Relaxed surfaces of VO2 (C2/m)

Miller indices refer to the conventional cell with roughly a = 9.9 Å, b = 8.9 Å, c = 6.9 Å, beta = 107.8°. A slab's termination, or an adsorbate's site, needn't be the most stable one. Unless it was free, the lattice is the bulk crystal's, which may come from another functional.

A (110) slab with H2O added as an adsorbate (2 H, 33 O and 16 V atoms, net moment 16 μB), relaxed in r2SCAN+U with the first 14 atoms held:
51
Lattice="6.6337 0 0 -1.5349 6.745 0 0 0 26.1033" pbc="T T F"
O 0.577 4.088 6.238
O 0.923 0.194 6.407
O 5.626 1.838 6.356
O 2.885 2.438 6.523
O 4.473 4.708 6.549
V 1 2.264 6.591
O 2.14 6.32 6.575
V 4.019 6.547 6.731
V 0.59 5.686 6.924
V 4.421 3.025 7.002
O 1.056 2.355 8.481
O 5.353 0.02 8.622
O 4.684 2.952 8.639
O 0.334 5.509 8.566
V 1.398 2.304 10.114
V 3.582 6.403 10.228
O 2.909 2.93 10.543
O 4.838 5.131 10.485
V 0.137 5.515 10.504
O 2.083 5.723 10.483
V 4.772 3.139 10.612
O 1.29 0.707 10.667
O 0.183 3.425 10.889
O 5.053 1.229 11.11
O 0.045 5.51 12.487
O 4.917 3.339 12.737
V 0.342 3.62 13.021
O 3 1.018 13.102
V 4.957 1.248 13.108
O 0.247 1.633 13.123
O 2.196 3.841 13.146
O 3.831 6.053 13.073
V 1.497 0.349 13.324
V 3.72 4.446 13.6
O 0.32 3.771 14.95
O -0.286 6.714 14.939
O 4.712 1.376 15.037
O 4.047 4.359 15.226
V 4.412 1.003 16.639
V 0.647 3.703 16.582
V 0.951 0.151 16.775
O 2.912 0.374 16.962
O 0.627 2.007 17.037
O 2.146 4.305 16.966
O 4.087 6.591 17.135
O -0.563 4.946 17.229
V 4.095 4.572 17.256
O 4.471 2.558 17.613
H 4.144 2.575 18.529
O 3.876 4.482 19.09
H 3.403 5.2 19.52

A (110) slab with H2O added as an adsorbate (2 H, 33 O and 16 V atoms, net moment 16 μB), relaxed in r2SCAN+U with the first 14 atoms held:
51
Lattice="6.6337 0 0 -1.5349 6.745 0 0 0 26.1033" pbc="T T F"
O 0.577 4.088 6.238
O 0.923 0.194 6.407
O 5.626 1.838 6.356
O 2.885 2.438 6.523
O 4.473 4.708 6.549
V 1 2.264 6.591
O 2.14 6.32 6.575
V 4.019 6.547 6.731
V 0.59 5.686 6.924
V 4.421 3.025 7.002
O 1.056 2.355 8.481
O 5.353 0.02 8.622
O 4.684 2.952 8.639
O 0.334 5.509 8.566
V 1.394 2.306 10.113
V 3.591 6.398 10.229
O 2.911 2.928 10.535
O 4.845 5.124 10.473
V 0.145 5.524 10.517
O 2.087 5.727 10.483
V 4.768 3.13 10.606
O 1.286 0.712 10.658
O 0.18 3.43 10.893
O 5.064 1.23 11.105
O 0.028 5.514 12.512
O 4.911 3.322 12.73
V 0.326 3.622 13.013
O 3.806 6.038 12.99
O 2.999 1.021 13.117
V 4.943 1.228 13.101
O 2.182 3.82 13.106
O 0.239 1.626 13.152
V 1.498 0.351 13.38
V 3.702 4.443 13.534
O 0.383 3.789 14.969
O -0.245 6.732 14.992
O 4.718 1.26 15.053
O 4.039 4.392 15.162
V 0.647 3.716 16.602
V 4.477 1.056 16.693
V 1.052 0.192 16.876
O 2.933 0.418 17.073
O 0.613 2.034 17.072
O 2.174 4.304 17.093
V 4.076 4.498 17.098
O 4.155 6.567 17.195
O -0.539 4.91 17.259
O 4.509 2.628 17.421
O 3.869 4.459 19.274
H 4.048 3.511 19.361
H 2.911 4.543 19.367

A (110) slab with NH3 added as an adsorbate (3 H, 1 N, 32 O and 16 V atoms, net moment 16 μB), relaxed in r2SCAN+U with the first 14 atoms held:
52
Lattice="6.6337 0 0 -1.5349 6.745 0 0 0 26.1033" pbc="T T F"
O 0.577 4.088 6.238
O 0.923 0.194 6.407
O 5.626 1.838 6.356
O 2.885 2.438 6.523
O 4.473 4.708 6.549
V 1 2.264 6.591
O 2.14 6.32 6.575
V 4.019 6.547 6.731
V 0.59 5.686 6.924
V 4.421 3.025 7.002
O 1.056 2.355 8.481
O 5.353 0.02 8.622
O 4.684 2.952 8.639
O 0.334 5.509 8.566
V 1.402 2.302 10.112
V 3.586 6.399 10.229
O 2.919 2.923 10.531
O 4.846 5.126 10.477
V 0.141 5.522 10.523
O 2.085 5.718 10.482
O 1.297 0.707 10.648
V 4.777 3.133 10.596
O 0.183 3.423 10.899
O 5.055 1.227 11.108
O 0.035 5.517 12.521
O 4.91 3.32 12.717
V 0.319 3.61 13.012
O 3.799 6.034 12.984
V 4.953 1.226 13.104
O 0.252 1.619 13.141
O 2.18 3.813 13.051
O 3.014 1.011 13.197
V 1.498 0.337 13.421
V 3.686 4.432 13.501
O 0.451 3.823 14.969
O -0.306 6.712 15.007
O 4.829 1.281 15.063
O 4 4.346 15.142
V 0.686 3.711 16.607
V 4.53 1.066 16.69
V 1.084 0.159 16.986
O 2.984 0.418 16.981
O 0.592 2.049 17.048
V 4.089 4.469 17.021
O 2.21 4.295 17.164
O 4.157 6.527 17.249
O -0.543 4.856 17.287
O 4.486 2.639 17.443
N 1.22 0.325 19.146
H 1.777 1.147 19.348
H 0.138 6.256 19.542
H 0.305 0.437 19.563

A (110) slab with NH3 added as an adsorbate (3 H, 1 N, 32 O and 16 V atoms, net moment 16 μB), relaxed in r2SCAN+U with the first 14 atoms held:
52
Lattice="6.6337 0 0 -1.5349 6.745 0 0 0 26.1033" pbc="T T F"
O 0.577 4.088 6.238
O 0.923 0.194 6.407
O 5.626 1.838 6.356
O 2.885 2.438 6.523
O 4.473 4.708 6.549
V 1 2.264 6.591
O 2.14 6.32 6.575
V 4.019 6.547 6.731
V 0.59 5.686 6.924
V 4.421 3.025 7.002
O 1.056 2.355 8.481
O 5.353 0.02 8.622
O 4.684 2.952 8.639
O 0.334 5.509 8.566
V 1.395 2.304 10.116
V 3.581 6.401 10.226
O 2.908 2.926 10.545
O 4.834 5.131 10.487
V 0.137 5.512 10.505
O 2.081 5.723 10.486
V 4.771 3.143 10.614
O 1.281 0.705 10.674
O 0.184 3.424 10.896
O 5.056 1.228 11.102
O 0.041 5.508 12.482
O 4.913 3.344 12.74
V 0.341 3.625 13.043
O 2.991 1.019 13.054
V 4.949 1.254 13.093
O 0.24 1.639 13.131
O 3.839 6.057 13.107
O 2.195 3.844 13.156
V 1.493 0.354 13.3
V 3.718 4.445 13.617
O -0.259 6.718 14.927
O 4.651 1.419 14.993
O 0.332 3.778 14.98
O 4.036 4.334 15.247
V 4.402 1.01 16.592
V 0.628 3.706 16.624
V 0.959 0.144 16.742
O 2.913 0.389 16.964
O 4.082 6.571 17
O 0.6 1.994 17.066
O 2.117 4.299 17.054
V 4.063 4.596 17.269
O -0.548 4.965 17.282
O 4.469 2.561 17.587
H 4.026 2.544 18.45
N 3.909 4.654 19.164
H 3.086 4.978 19.653
H 4.656 4.461 19.82

A (110) slab with NH3 added as an adsorbate (3 H, 1 N, 32 O and 16 V atoms, net moment 16 μB), relaxed in r2SCAN+U with the first 14 atoms held:
52
Lattice="6.6337 0 0 -1.5349 6.745 0 0 0 26.1033" pbc="T T F"
O 0.577 4.088 6.238
O 0.923 0.194 6.407
O 5.626 1.838 6.356
O 2.885 2.438 6.523
O 4.473 4.708 6.549
V 1 2.264 6.591
O 2.14 6.32 6.575
V 4.019 6.547 6.731
V 0.59 5.686 6.924
V 4.421 3.025 7.002
O 1.056 2.355 8.481
O 5.353 0.02 8.622
O 4.684 2.952 8.639
O 0.334 5.509 8.566
V 1.397 2.305 10.112
V 3.591 6.396 10.228
O 2.915 2.925 10.531
O 4.844 5.122 10.477
V 0.146 5.525 10.522
O 2.088 5.722 10.485
O 1.293 0.71 10.649
V 4.771 3.125 10.603
O 0.178 3.429 10.893
O 5.061 1.224 11.111
O 0.027 5.518 12.521
O 4.912 3.317 12.726
V 0.325 3.62 13.008
O 3.806 6.032 13.003
V 4.946 1.223 13.109
O 0.251 1.628 13.143
O 2.183 3.818 13.058
O 3.008 1.008 13.198
V 1.489 0.341 13.423
V 3.692 4.43 13.513
O 0.45 3.824 14.971
O -0.312 6.715 15.009
O 4.829 1.285 15.065
O 4.001 4.339 15.154
V 0.677 3.709 16.608
V 4.53 1.062 16.691
V 1.087 0.165 16.986
O 2.983 0.413 16.978
V 4.077 4.456 17.035
O 0.586 2.044 17.052
O 2.203 4.286 17.17
O 4.15 6.522 17.242
O -0.546 4.856 17.282
O 4.488 2.632 17.457
N 1.21 0.338 19.146
H 1.849 1.097 19.351
H 0.302 0.558 19.535
H 0.024 6.23 19.565

A (110) slab with NH3 added as an adsorbate (3 H, 1 N, 32 O and 16 V atoms, net moment 16 μB), relaxed in r2SCAN+U with the first 14 atoms held:
52
Lattice="6.6337 0 0 -1.5349 6.745 0 0 0 26.1033" pbc="T T F"
O 0.577 4.088 6.238
O 0.923 0.194 6.407
O 5.626 1.838 6.356
O 2.885 2.438 6.523
O 4.473 4.708 6.549
V 1 2.264 6.591
O 2.14 6.32 6.575
V 4.019 6.547 6.731
V 0.59 5.686 6.924
V 4.421 3.025 7.002
O 1.056 2.355 8.481
O 5.353 0.02 8.622
O 4.684 2.952 8.639
O 0.334 5.509 8.566
V 1.394 2.309 10.114
V 3.592 6.399 10.229
O 2.91 2.933 10.535
O 4.848 5.124 10.469
V 0.146 5.526 10.516
O 2.087 5.728 10.483
V 4.767 3.134 10.603
O 1.287 0.714 10.661
O 0.18 3.432 10.894
O 5.064 1.236 11.097
O 0.025 5.518 12.512
O 4.906 3.325 12.725
V 0.319 3.626 13.017
O 3.797 6.04 12.966
O 2.996 1.03 13.103
V 4.94 1.229 13.088
O 2.173 3.821 13.117
O 0.235 1.63 13.152
V 1.497 0.358 13.374
V 3.697 4.448 13.529
O 4.711 1.243 15.039
O 0.358 3.795 14.977
O -0.236 6.744 14.989
O 4.041 4.412 15.152
V 0.645 3.735 16.607
V 4.475 1.067 16.681
V 1.061 0.22 16.869
O 2.933 0.426 17.092
O 0.625 2.054 17.096
O 2.175 4.323 17.072
V 4.076 4.506 17.112
O 4.162 6.596 17.208
O -0.536 4.934 17.286
O 4.515 2.64 17.388
N 3.907 4.612 19.28
H 3.435 3.774 19.596
H 3.366 5.423 19.551
H 4.82 4.659 19.715

A (110) slab (32 O and 16 V atoms, net moment 16 μB), relaxed in r2SCAN+U with the first 14 atoms held:
48
Lattice="6.6337 0 0 -1.5349 6.745 0 0 0 26.1033" pbc="T T F"
O 0.577 4.088 6.238
O 0.923 0.194 6.407
O 5.626 1.838 6.356
O 2.885 2.438 6.523
O 4.473 4.708 6.549
V 1 2.264 6.591
O 2.14 6.32 6.575
V 4.019 6.547 6.731
V 0.59 5.686 6.924
V 4.421 3.025 7.002
O 1.056 2.355 8.481
O 5.353 0.02 8.622
O 4.684 2.952 8.639
O 0.334 5.509 8.566
V 1.395 2.308 10.113
V 3.592 6.399 10.23
O 2.912 2.931 10.532
O 4.847 5.124 10.47
V 0.146 5.526 10.519
O 2.087 5.727 10.483
V 4.769 3.13 10.601
O 1.29 0.714 10.659
O 0.179 3.431 10.896
O 5.063 1.233 11.102
O 0.025 5.52 12.516
O 4.907 3.322 12.723
V 0.317 3.624 13.017
O 3.799 6.041 12.965
O 2.999 1.027 13.136
V 4.941 1.229 13.099
O 0.24 1.632 13.149
O 2.175 3.824 13.086
V 1.495 0.355 13.387
V 3.692 4.445 13.506
O 0.403 3.804 14.979
O -0.267 6.732 14.995
O 4.753 1.248 15.052
O 4.03 4.395 15.138
V 0.665 3.727 16.615
V 4.496 1.068 16.694
V 1.066 0.204 16.884
O 2.945 0.435 17.039
V 4.086 4.489 17.027
O 0.612 2.043 17.065
O 2.2 4.313 17.096
O 4.163 6.558 17.211
O -0.542 4.915 17.261
O 4.508 2.664 17.381
